Relaxed surfaces of ScC4W2Re2 (P63mc)

Miller indices refer to the conventional cell with roughly a = 3.0 Å, c = 26.5 Å. A slab's termination, or an adsorbate's site, needn't be the most stable one. Unless it was free, the lattice is the bulk crystal's, which may come from another functional.

A (10-10) slab (40 C, 20 Re, 10 Sc and 20 W atoms), relaxed in r2SCAN:
90
Lattice="2.947 0 0 0 26.4698 0 0 0 29.3621" pbc="T T F"
C 0 17.542 7.46
C 0 20.443 7.664
Re 0 23.804 7.657
W 1.473 16.166 8.125
W 1.473 18.92 8.143
C 1.473 25.073 8.161
Re 1.473 21.659 8.39
C 0 14.732 8.589
Sc 0 0.044 9.063
Sc 1.473 13.326 9.498
C 1.473 17.434 9.797
C 1.473 1.545 9.986
C 1.473 20.275 9.998
Re 1.473 23.843 10.011
C 0 11.733 10.411
W 0 15.914 10.545
W 0 18.794 10.696
Re 0 21.631 10.823
C 0 25.019 10.852
W 0 2.57 10.969
W 0 5.504 11.247
Re 1.473 10.777 11.381
C 1.473 14.611 11.357
Re 0 8.44 11.574
Sc 1.473 26.404 11.779
C 1.473 4.092 11.882
C 1.473 6.944 11.878
Sc 0 13.266 12.273
C 0 17.328 12.31
C 0 20.185 12.423
C 0 1.393 12.646
Re 0 23.76 12.583
W 1.473 15.832 13.118
C 1.473 11.626 13.169
W 1.473 18.694 13.176
Re 1.473 21.546 13.267
C 1.473 24.948 13.507
W 1.473 2.626 13.588
W 1.473 5.429 13.649
Re 1.473 8.213 13.685
C 0 14.608 14.037
Re 0 10.456 14.232
Sc 0 26.43 14.426
C 0 4.061 14.499
C 0 6.864 14.505
Sc 1.473 13.195 14.936
C 1.473 17.296 14.863
C 1.473 20.099 14.857
Re 1.473 23.691 15.13
C 1.473 1.374 15.325
W 0 18.664 15.713
Re 0 21.448 15.677
W 0 15.861 15.774
C 0 11.713 15.855
Re 0 8.311 16.095
W 0 2.597 16.244
W 0 5.459 16.186
C 0 24.861 16.193
C 1.473 14.628 16.717
Re 1.473 10.525 16.779
C 1.473 6.95 16.939
Sc 1.473 0.032 17.089
C 1.473 4.093 17.052
C 0 17.327 17.48
C 0 20.179 17.484
Sc 0 13.169 17.583
Re 1.473 21.675 17.788
C 0 1.376 18.005
Re 0 24.012 17.981
W 1.473 18.739 18.115
W 1.473 15.805 18.394
Re 1.473 8.396 18.539
C 1.473 11.784 18.51
W 1.473 5.56 18.666
W 1.473 2.68 18.817
C 1.473 24.968 18.951
C 0 7.04 19.364
Re 0 10.608 19.351
C 0 14.78 19.376
C 0 4.199 19.565
Sc 0 0.091 19.864
Sc 1.473 13.279 20.299
C 1.473 1.498 20.773
Re 0 8.424 20.972
W 0 2.931 21.238
W 0 5.685 21.219
C 0 11.838 21.201
C 1.473 7.208 21.698
Re 1.473 10.569 21.705
C 1.473 4.307 21.903

A (0001) slab (16 C, 8 Re, 4 Sc and 8 W atoms), relaxed in r2SCAN with the first 24 atoms held:
36
Lattice="2.947 0 0 0 5.1043 0 0 0 41.3698" pbc="T T F"
W 0 0 13.001
W 1.473 2.552 13.001
C 1.473 0.851 14.469
C 0 3.403 14.469
Re 0 0 15.805
Re 1.473 2.552 15.805
Re 1.473 0.851 17.979
Re 0 3.403 17.979
C 0 0 19.197
C 1.473 2.552 19.197
Sc 0 1.701 20.685
Sc 1.473 4.254 20.685
C 1.473 0.851 22.126
C 0 3.403 22.126
W 0 0 23.389
W 1.473 2.552 23.389
C 0 1.701 24.873
C 1.473 4.254 24.873
W 0 0 26.236
W 1.473 2.552 26.236
C 0 1.701 27.704
C 1.473 4.254 27.704
Re 0 0 29.039
Re 1.473 2.552 29.039
Sc 1.473 0.845 7.679
C 0 1.733 8.889
C 1.473 4.256 8.945
W 1.473 2.572 10.131
W 0 5.052 10.17
C 1.473 0.849 11.64
C 0 3.406 11.637
Re 1.473 4.275 31.19
Re 0 1.666 31.251
C 1.473 2.511 32.436
C 0 5.099 32.41
Sc 0 3.407 33.68

A (10-12) slab (40 C, 20 Re, 10 Sc and 20 W atoms), relaxed in r2SCAN with the first 43 atoms held:
90
Lattice="2.947 0 0 0 26.9575 0 0 0 29.6365" pbc="T T F"
Sc 0 11.702 11.669
C 1.473 26.595 11.942
C 0 5.276 12.163
C 1.473 10.08 12.223
C 0 23.558 12.223
C 0 15.814 12.462
Re 0 8.723 12.827
W 0 0.717 13.016
W 1.473 14.196 13.016
C 0 18.593 12.998
Sc 1.473 24.858 13.34
W 0 3.513 13.555
C 0 12.794 13.612
W 1.473 16.991 13.555
Re 0 22.04 13.663
C 1.473 2.013 14.133
Re 0 6.265 14.086
Re 1.473 19.744 14.086
Sc 1.473 11.218 14.175
C 0 26.112 14.448
C 1.473 4.793 14.669
C 0 9.596 14.728
C 1.473 23.075 14.728
C 1.473 15.331 14.968
Re 1.473 8.24 15.333
W 1.473 0.234 15.522
W 0 13.713 15.522
C 1.473 18.11 15.504
Sc 0 24.375 15.846
W 1.473 3.029 16.061
C 1.473 12.311 16.118
W 0 16.508 16.061
Re 1.473 21.557 16.169
C 0 1.53 16.639
Re 1.473 5.782 16.592
Re 0 19.261 16.592
Sc 0 10.735 16.681
C 1.473 25.629 16.954
C 0 4.309 17.175
C 1.473 9.113 17.234
C 0 22.592 17.234
C 0 14.848 17.474
Re 0 7.756 17.839
C 0 16.736 7.702
W 1.473 15.273 8.142
Sc 1.473 25.919 8.205
C 0 19.586 8.326
C 0 13.767 8.353
W 1.473 17.989 8.577
Re 0 22.998 8.816
Sc 1.473 12.251 8.991
Re 1.473 20.678 9.207
C 0 0.188 9.28
C 0 10.385 9.608
C 1.473 24.116 9.623
C 1.473 16.277 9.989
Re 1.473 9.333 10.417
W 1.473 1.078 10.473
W 0 14.647 10.48
C 1.473 19.054 10.6
Sc 0 25.305 10.78
C 1.473 13.236 11.04
W 0 17.475 11.082
W 1.473 3.995 11.201
Re 1.473 22.552 11.172
C 0 2.48 11.526
Re 0 20.239 11.637
Re 1.473 6.733 11.731
W 1.473 13.113 18.039
C 0 17.521 17.988
W 0 26.706 18.059
W 1.473 16.053 18.427
W 0 2.576 18.542
Sc 1.473 23.978 18.542
Re 0 21.08 18.63
C 0 11.895 18.76
Re 1.473 18.783 18.813
Re 0 5.334 19.001
C 1.473 1.072 19.127
Sc 1.473 10.206 19.326
C 1.473 3.88 19.577
C 0 25.168 19.698
C 1.473 20.572 19.761
C 0 8.609 19.927
Re 1.473 7.256 20.151
W 1.473 26.448 20.501
W 1.473 2.165 21.05
C 0 0.7 21.42
Re 1.473 4.874 21.383
C 0 3.628 21.838

A (10-11) slab (40 C, 20 Re, 10 Sc and 20 W atoms), relaxed in r2SCAN with the first 36 atoms held:
90
Lattice="2.947 0 0 1.4735 26.5926 0 0 0 28.6338" pbc="T T F"
W 1.473 1.952 11.965
Sc 2.947 12.515 12.129
W 1.473 4.786 12.238
Re 1.473 7.576 12.507
C 2.947 16.684 12.531
Sc 1.473 25.771 12.552
C 1.473 10.953 12.833
C 2.947 19.502 12.802
C 2.947 3.347 12.954
Re 2.947 22.996 13.139
C 2.947 6.165 13.226
W 1.473 15.125 13.235
C 1.473 0.531 13.537
W 1.473 17.959 13.508
Re 2.947 9.659 13.563
Re 1.473 20.75 13.777
C 2.947 13.786 13.961
C 1.473 24.126 14.103
W 2.947 1.707 14.505
Sc 1.473 12.271 14.669
W 2.947 4.541 14.779
Re 2.947 7.331 15.048
C 1.473 16.439 15.071
Sc 2.947 25.526 15.093
C 1.473 19.257 15.343
C 2.947 10.708 15.373
C 1.473 3.102 15.494
Re 1.473 22.751 15.68
C 1.473 5.92 15.766
W 2.947 14.88 15.775
W 2.947 17.714 16.049
C 2.947 0.286 16.078
Re 1.473 9.414 16.103
Re 2.947 20.505 16.318
C 1.473 13.541 16.501
C 2.947 23.882 16.643
C 2.947 17.162 7.685
C 2.947 20.027 8.08
W 1.473 15.753 8.259
Re 2.947 23.36 8.285
C 1.473 1.361 8.397
W 1.473 18.483 8.461
C 2.947 14.299 8.616
Re 1.473 21.188 8.882
C 1.473 24.573 8.856
W 2.947 2.178 9.339
Sc 1.473 12.832 9.39
Sc 2.947 26.089 9.704
W 2.947 5.093 9.874
C 1.473 16.907 10.02
C 2.947 11.151 10.099
Re 2.947 7.862 10.321
C 1.473 3.635 10.403
C 1.473 19.712 10.401
Re 1.473 23.269 10.636
C 1.473 6.398 10.686
W 2.947 15.342 10.664
C 2.947 0.807 10.874
Re 1.473 10.089 10.968
W 2.947 18.199 11.006
Re 2.947 21.003 11.306
C 1.473 13.993 11.356
C 2.947 24.407 11.514
W 1.473 1.402 17.158
Sc 2.947 11.983 17.237
W 1.473 4.286 17.296
Re 1.473 7.107 17.53
C 2.947 16.109 17.608
Sc 1.473 25.328 17.696
C 2.947 2.818 18.039
C 1.473 10.482 17.966
C 2.947 5.655 18.178
W 1.473 14.496 18.334
Re 2.947 22.662 18.298
W 1.473 17.463 18.508
Re 1.473 20.274 18.48
Re 2.947 9.206 18.635
C 2.947 18.897 18.697
C 2.947 26.58 18.825
C 2.947 13.356 19.184
C 1.473 23.62 19.368
W 2.947 1.362 19.628
W 2.947 4.103 19.845
Re 2.947 6.842 19.947
Sc 1.473 11.741 19.924
Sc 2.947 24.925 20.319
C 1.473 2.651 20.367
C 1.473 5.549 20.526
C 2.947 10.193 20.633
Re 1.473 8.866 20.966

A (10-13) slab (40 C, 20 Re, 10 Sc and 20 W atoms), relaxed in r2SCAN with the first 37 atoms held:
90
Lattice="2.947 0 0 1.4735 27.5549 0 0 0 28.3533" pbc="T T F"
Re 1.473 21.641 11.664
Re 2.947 19.316 11.877
Re 2.947 7.746 12.072
W 2.947 2.491 12.323
C 2.947 14.841 12.353
C 1.473 0.945 12.762
W 1.473 13.179 12.758
C 2.947 22.575 12.819
C 1.473 25.624 12.816
Re 2.947 5.184 13.102
C 2.947 17.56 13.14
C 2.947 11.729 13.224
C 1.473 3.664 13.548
W 1.473 15.914 13.549
Sc 1.473 10.109 13.641
C 2.947 8.443 14.045
Sc 1.473 23.768 14.05
W 2.947 26.602 13.984
Re 2.947 20.932 14.115
Re 1.473 18.607 14.328
Re 1.473 7.037 14.524
W 1.473 1.782 14.775
C 1.473 14.132 14.805
C 2.947 0.236 15.214
W 2.947 12.47 15.21
C 1.473 21.866 15.271
C 2.947 24.915 15.267
Re 1.473 4.475 15.554
C 1.473 16.851 15.591
C 1.473 11.02 15.676
C 2.947 2.955 16
W 2.947 15.205 16.001
Sc 2.947 9.399 16.093
W 1.473 25.893 16.436
C 1.473 7.734 16.497
Sc 2.947 23.059 16.501
Re 1.473 20.223 16.567
C 2.947 16.193 7.676
C 1.473 27.342 7.875
C 2.947 13.18 8.044
W 1.473 14.696 7.977
Sc 1.473 11.617 8.538
C 2.947 18.97 8.552
W 1.473 17.357 8.661
W 1.473 0.468 8.932
Sc 1.473 25.363 8.885
C 2.947 9.72 9.017
Re 2.947 22.331 9.383
Re 1.473 19.977 9.52
Re 1.473 8.606 9.745
C 1.473 15.539 9.913
W 1.473 3.217 10.031
W 2.947 13.879 10.242
C 1.473 23.378 10.242
C 2.947 26.384 10.187
C 2.947 1.692 10.29
C 1.473 12.442 10.681
Re 1.473 5.883 10.8
C 1.473 18.227 10.761
C 2.947 4.374 11.096
Sc 2.947 10.898 11.149
W 2.947 16.617 11.118
Sc 2.947 24.535 11.514
W 1.473 27.341 11.462
C 1.473 9.207 11.594
Re 2.947 17.897 16.779
Re 2.947 6.35 16.967
W 2.947 1.083 17.204
C 2.947 13.318 17.26
C 2.947 27.072 17.643
W 1.473 11.605 17.667
C 2.947 21.16 17.791
Re 2.947 3.801 17.91
C 1.473 24.149 17.853
C 2.947 15.971 18.04
C 1.473 2.285 18.346
C 2.947 10.328 18.28
W 1.473 14.477 18.289
Sc 1.473 8.612 18.686
Re 1.473 17.171 18.924
W 2.947 25.338 18.902
Re 2.947 19.503 19.033
Sc 1.473 22.275 19.031
C 2.947 6.969 19.13
Re 1.473 5.6 19.228
W 1.473 0.429 19.649
C 1.473 26.475 19.865
C 1.473 18.808 20.069
Re 1.473 3.098 20.234
C 2.947 1.811 20.573

A (20-21) slab (72 C, 36 Re, 18 Sc and 36 W atoms), relaxed in r2SCAN with the first 78 atoms held:
162
Lattice="2.947 0 0 1.4735 53.0011 0 0 0 29.0134" pbc="T T F"
Re 2.947 34.533 11.687
C 2.947 1.106 11.779
C 2.947 37.921 11.85
Sc 1.473 26.147 12.134
W 2.947 42.109 12.052
W 2.947 44.952 12.189
Sc 2.947 12.887 12.347
C 1.473 30.33 12.336
Re 2.947 47.753 12.324
C 2.947 17.07 12.548
C 1.473 33.158 12.472
C 2.947 51.141 12.487
Re 1.473 36.664 12.641
W 1.473 2.327 12.689
C 2.947 19.897 12.685
W 1.473 5.171 12.826
C 1.473 40.806 12.841
Re 2.947 23.404 12.854
Re 1.473 7.971 12.961
C 1.473 11.359 13.125
C 2.947 27.545 13.053
W 1.473 15.547 13.327
Sc 1.473 52.586 13.409
W 1.473 18.39 13.464
C 2.947 3.768 13.611
Re 1.473 21.191 13.599
Sc 2.947 39.326 13.621
C 2.947 6.596 13.747
C 1.473 24.579 13.762
C 2.947 43.509 13.823
Re 2.947 10.102 13.916
W 1.473 28.766 13.964
C 2.947 46.336 13.959
C 2.947 14.244 14.116
W 1.473 31.61 14.101
Re 2.947 49.843 14.128
Re 1.473 34.41 14.236
C 1.473 0.983 14.328
C 1.473 37.798 14.399
W 1.473 41.986 14.601
Sc 2.947 26.024 14.683
W 1.473 44.83 14.738
Sc 1.473 12.764 14.896
C 2.947 30.208 14.885
Re 1.473 47.63 14.873
C 2.947 33.035 15.021
C 1.473 51.018 15.037
C 1.473 16.947 15.098
W 2.947 2.204 15.239
C 1.473 19.774 15.234
Re 2.947 36.541 15.19
W 2.947 5.048 15.376
Re 1.473 23.281 15.403
C 2.947 40.683 15.39
Re 2.947 7.848 15.511
C 1.473 27.422 15.603
C 2.947 11.236 15.674
W 2.947 15.424 15.876
W 2.947 18.268 16.013
Sc 2.947 52.463 15.958
Re 2.947 21.068 16.148
C 1.473 3.646 16.16
Sc 1.473 39.203 16.17
C 1.473 6.473 16.296
C 2.947 24.456 16.311
C 1.473 43.386 16.372
Re 1.473 9.979 16.465
W 2.947 28.643 16.513
C 1.473 46.213 16.508
C 1.473 14.121 16.665
W 2.947 31.487 16.65
Re 1.473 49.72 16.677
Re 2.947 34.287 16.785
C 2.947 0.86 16.877
C 2.947 37.676 16.949
Sc 1.473 25.901 17.233
W 2.947 41.863 17.15
W 2.947 44.707 17.288
C 2.947 17.346 7.684
C 2.947 20.231 7.942
Re 2.947 23.591 7.977
W 1.473 15.964 8.323
W 1.473 18.705 8.398
C 1.473 24.86 8.497
Re 1.473 21.435 8.688
C 2.947 14.527 8.753
C 2.947 43.726 8.953
C 1.473 1.522 9.217
C 2.947 46.626 9.175
Re 2.947 49.987 9.263
Sc 2.947 26.282 9.424
Sc 1.473 13.092 9.596
W 1.473 42.36 9.603
W 1.473 45.099 9.643
C 1.473 51.219 9.8
Re 1.473 47.83 9.923
C 1.473 17.189 10.029
W 2.947 2.396 10.104
C 2.947 40.931 10.088
C 1.473 20.012 10.273
Re 1.473 23.591 10.323
W 2.947 5.352 10.445
C 2.947 11.442 10.384
C 1.473 27.785 10.384
Sc 2.947 52.747 10.606
Re 2.947 8.149 10.768
W 2.947 15.655 10.75
W 2.947 18.528 10.953
Sc 1.473 39.503 10.957
C 1.473 3.929 11.062
Re 2.947 21.345 11.115
C 1.473 6.704 11.187
C 2.947 24.752 11.175
Re 1.473 10.415 11.297
C 1.473 43.615 11.289
W 2.947 28.786 11.377
C 1.473 14.332 11.503
C 1.473 46.42 11.509
Re 1.473 49.982 11.618
W 2.947 31.741 11.713
Re 2.947 47.532 17.182
C 1.473 30.063 17.428
Sc 2.947 12.597 17.475
C 1.473 32.885 17.476
C 2.947 16.734 17.646
Re 1.473 36.458 17.725
C 2.947 50.702 17.7
W 1.473 2.062 17.821
W 1.473 4.936 17.887
Re 1.473 7.754 18.002
Re 2.947 23.293 18.014
C 1.473 40.712 18.04
C 1.473 11.135 18.278
Re 1.473 20.922 18.321
C 2.947 27.253 18.312
W 1.473 15.158 18.451
W 1.473 18.122 18.486
C 2.947 19.559 18.615
C 2.947 3.513 18.67
C 2.947 6.342 18.711
Sc 1.473 52.342 18.659
Sc 2.947 39.116 18.85
Re 2.947 9.894 19.013
C 1.473 24.315 19.023
W 1.473 28.642 19.035
W 1.473 31.395 19.196
Re 1.473 34.154 19.192
C 2.947 14.061 19.355
C 1.473 37.595 19.646
C 1.473 0.686 19.658
C 2.947 29.951 19.751
C 2.947 32.879 19.816
Sc 2.947 25.672 19.889
Re 2.947 36.279 20.047
W 2.947 2.088 20.224
Sc 1.473 12.487 20.174
W 2.947 4.833 20.448
Re 2.947 7.585 20.432
C 1.473 3.408 21.01
C 2.947 10.973 20.962
C 1.473 6.317 21.055
Re 1.473 9.665 21.353

A (20-23) slab (72 C, 36 Re, 18 Sc and 36 W atoms), relaxed in r2SCAN with the first 70 atoms held:
162
Lattice="2.947 0 0 1.4735 53.4904 0 0 0 28.2265" pbc="T T F"
Sc 1.473 52.268 11.692
Sc 2.947 12.119 11.902
C 2.947 23.989 11.9
Re 2.947 36.126 11.936
W 1.473 41.602 11.868
Re 1.473 7.167 12.046
Re 2.947 49.468 12.146
C 2.947 2.922 12.291
W 1.473 44.419 12.276
C 1.473 10.525 12.531
C 2.947 16.264 12.502
W 2.947 28.138 12.5
C 2.947 40.229 12.529
C 1.473 0.081 12.74
C 2.947 5.724 12.696
Re 1.473 47.194 12.677
C 2.947 19.066 12.907
W 2.947 30.956 12.907
Sc 1.473 25.34 12.955
W 1.473 14.674 13.131
Re 2.947 9.198 13.199
Sc 1.473 38.682 13.165
C 1.473 50.551 13.163
Re 2.947 33.73 13.309
Re 2.947 22.54 13.409
W 1.473 17.492 13.539
C 1.473 29.485 13.554
W 2.947 1.21 13.763
C 2.947 13.302 13.792
C 2.947 37.087 13.794
C 1.473 42.827 13.765
Re 1.473 20.266 13.94
C 2.947 26.644 14.003
C 1.473 32.286 13.959
W 2.947 4.028 14.17
C 1.473 45.628 14.17
Sc 2.947 51.902 14.218
Sc 1.473 11.754 14.428
C 1.473 23.623 14.426
W 2.947 41.236 14.394
Re 1.473 35.76 14.462
Re 2.947 6.802 14.572
Re 1.473 49.103 14.672
C 1.473 2.557 14.817
W 2.947 44.054 14.802
C 1.473 15.899 15.028
W 1.473 27.772 15.026
C 2.947 10.16 15.057
C 1.473 39.864 15.055
C 1.473 5.358 15.222
Re 2.947 46.829 15.203
C 1.473 53.206 15.266
C 1.473 18.7 15.433
W 1.473 30.59 15.433
Sc 2.947 24.974 15.481
Re 1.473 8.833 15.725
W 2.947 14.308 15.657
Sc 2.947 38.317 15.691
C 2.947 50.186 15.689
Re 1.473 33.365 15.834
Re 1.473 22.175 15.935
W 2.947 17.126 16.065
C 2.947 29.119 16.08
W 1.473 0.845 16.289
C 1.473 12.936 16.318
C 1.473 36.722 16.32
C 2.947 42.462 16.291
Re 2.947 19.901 16.466
C 1.473 26.278 16.529
C 2.947 31.921 16.485
C 1.473 1.078 7.642
C 2.947 16.971 7.683
W 1.473 15.534 8.189
C 2.947 19.818 8.213
C 2.947 14.061 8.473
W 1.473 18.253 8.52
W 2.947 1.902 8.59
Re 2.947 23.135 8.587
C 2.947 27.697 8.912
C 1.473 43.505 8.941
Sc 2.947 52.748 8.932
Re 1.473 20.935 9.074
Sc 1.473 12.561 9.179
C 1.473 24.313 9.223
W 2.947 4.803 9.298
C 1.473 46.382 9.437
W 2.947 42.064 9.47
C 1.473 3.32 9.755
C 2.947 10.851 9.812
C 1.473 40.594 9.781
W 2.947 44.799 9.756
Re 1.473 49.832 9.793
Re 2.947 7.549 9.875
W 1.473 28.481 9.88
C 1.473 16.605 10.002
C 2.947 0.447 10.069
Sc 2.947 25.785 10.139
C 1.473 6.072 10.169
Re 2.947 47.519 10.257
C 1.473 19.384 10.518
Sc 2.947 39.082 10.5
C 2.947 50.975 10.536
Re 1.473 9.747 10.629
W 2.947 15.008 10.562
W 1.473 31.348 10.561
Re 1.473 22.917 10.935
W 2.947 17.847 11.049
C 2.947 29.882 11.019
Re 1.473 34.071 11.039
C 1.473 37.282 11.119
W 1.473 1.585 11.172
C 1.473 13.632 11.199
C 2.947 43.173 11.257
C 1.473 27.046 11.364
Re 2.947 20.631 11.489
C 2.947 32.62 11.464
W 1.473 4.385 11.664
C 2.947 45.961 11.724
W 1.473 3.675 16.667
Sc 1.473 51.609 16.806
W 1.473 40.764 16.929
Re 1.473 6.471 17.043
Sc 2.947 11.337 16.98
C 2.947 23.288 17.015
Re 2.947 35.428 16.982
C 2.947 2.176 17.32
W 1.473 43.732 17.27
Re 2.947 48.91 17.287
Re 1.473 46.529 17.357
C 2.947 45.153 17.546
C 2.947 4.991 17.617
C 1.473 9.807 17.639
C 2.947 15.417 17.566
W 2.947 27.527 17.557
C 2.947 39.583 17.704
C 2.947 18.139 18.021
W 2.947 30.26 17.97
C 2.947 52.802 17.981
Sc 1.473 24.605 18.061
W 1.473 13.774 18.212
Re 2.947 8.503 18.25
Re 2.947 33.005 18.253
W 1.473 16.696 18.435
C 1.473 28.759 18.363
Sc 1.473 37.924 18.354
C 1.473 49.816 18.401
Re 2.947 21.825 18.47
Re 1.473 19.468 18.671
W 2.947 0.634 18.8
C 1.473 31.674 18.76
C 2.947 12.601 19.004
C 2.947 36.369 19.019
W 2.947 3.35 19.198
Re 1.473 35.034 19.295
Re 2.947 6.079 19.443
Sc 2.947 51.067 19.405
C 1.473 1.871 19.633
C 1.473 21.232 19.576
Sc 1.473 10.959 19.661
C 1.473 4.756 19.953
C 2.947 9.385 20.293
Re 1.473 8.043 20.564
